Relaxed crystal structures

As2SeS2 (P21/c), relaxed in r2SCAN+D4:
{"group": "P2_1/c", "cell": {"a": 4.547, "b": 9.486, "c": 11.898, "beta": 107.41}, "sites": [["As", "4e", 0.0513, 0.1282, 0.2787], ["As", "4e", 0.2832, 0.6727, 0.9826], ["Se", "4e", 0.1782, 0.0822, 0.6633], ["S", "4e", 0.0567, 0.7058, 0.5977], ["S", "4e", 0.3647, 0.6327, 0.3825]]}
